Relaxed crystal structures

HfTiGa2 (P4/mmm), relaxed in PBE:
{"group": "P4/mmm", "cell": {"a": 2.935, "c": 7.972}, "sites": [["Ti", "1a", 0, 0, 0], ["Hf", "1b", 0, 0, 0.5], ["Ga", "2h", 0.5, 0.5, 0.2388]]}

ScTi2NbB4 (Pmm2), relaxed in r2SCAN:
{"group": "Pmm2", "cell": {"a": 3.334, "b": 3.098, "c": 8.885}, "sites": [["Sc", "1a", 0, 0, 0.148], ["Ti", "1d", 0.5, 0.5, 0.3734], ["Nb", "1c", 0.5, 0, 0.6509], ["Ti", "1b", 0, 0.5, 0.8547], ["B", "1a", 0, 0, 0.4537], ["B", "1b", 0, 0.5, 0.5645], ["B", "1c", 0.5, 0, 0.9367], ["B", "1d", 0.5, 0.5, 0.0394]]}

Ti2InB (P63/mmc), relaxed in PBE:
{"group": "P6_3/mmc", "cell": {"a": 3.227, "c": 14.56}, "sites": [["Ti", "4f", "1/3", "2/3", 0.0808], ["In", "2d", "1/3", "2/3", 0.75], ["B", "2a", 0, 0, 0]]}

TiInSnB (P-3m1), relaxed in r2SCAN:
{"group": "P-3m1", "cell": {"a": 3.151, "c": 16.414}, "sites": [["Ti", "2c", 0, 0, 0.092], ["B", "2d", "1/3", "2/3", -0.0009], ["Sn", "2d", "1/3", "2/3", 0.2354], ["In", "2d", "1/3", "2/3", 0.5909]]}

HfTi2InB2 (R3m), relaxed in PBE:
{"group": "R3m", "cell": {"a": 3.087, "c": 32.085}, "sites": [["Ti", "3a", 0, 0, 0], ["Ti", "3a", 0, 0, 0.0965], ["B", "3a", 0, 0, 0.7142], ["B", "3a", 0, 0, 0.3814], ["Hf", "3a", 0, 0, 0.8424], ["In", "3a", 0, 0, 0.2576]]}

Ti2NbGaB4 (P3m1), relaxed in PBE:
{"group": "P3m1", "cell": {"a": 3.045, "c": 10.844}, "sites": [["Ti", "1a", 0, 0, 0], ["Nb", "1a", 0, 0, 0.3008], ["Ti", "1a", 0, 0, 0.7082], ["B", "1b", "1/3", "2/3", 0.1496], ["B", "1c", "2/3", "1/3", 0.1493], ["B", "1b", "1/3", "2/3", 0.8513], ["B", "1c", "2/3", "1/3", 0.8498], ["Ga", "1b", "1/3", "2/3", 0.5077]]}

Ti3GaB2 (R3m), relaxed in r2SCAN:
{"group": "R3m", "cell": {"a": 2.999, "c": 29.713}, "sites": [["Ti", "3a", 0, 0, 0], ["Ti", "3a", 0, 0, 0.107], ["B", "3a", 0, 0, 0.7189], ["B", "3a", 0, 0, 0.3864], ["Ti", "3a", 0, 0, 0.8514], ["Ga", "3a", 0, 0, 0.2595]]}

Ti2NbAlB4 (Pmm2), relaxed in PBE:
{"group": "Pmm2", "cell": {"a": 3.312, "b": 3.059, "c": 8.363}, "sites": [["Ti", "1a", 0, 0, 0], ["Nb", "1b", 0, 0.5, 0.3088], ["Ti", "1b", 0, 0.5, 0.7009], ["B", "1d", 0.5, 0.5, 0.1064], ["B", "1d", 0.5, 0.5, 0.8934], ["B", "1c", 0.5, 0, 0.2124], ["B", "1c", 0.5, 0, 0.7881], ["Al", "1c", 0.5, 0, 0.5072]]}

HfTiB2 (P21/m), relaxed in r2SCAN:
{"group": "P2_1/m", "cell": {"a": 6.811, "b": 3.145, "c": 4.72, "beta": 110.85}, "sites": [["Ti", "2e", 0.8235, 0.25, 0.283], ["Hf", "2e", 0.3186, 0.25, 0.2885], ["B", "2e", 0.9736, 0.25, 0.8851], ["B", "2e", 0.4703, 0.25, 0.8867]]}
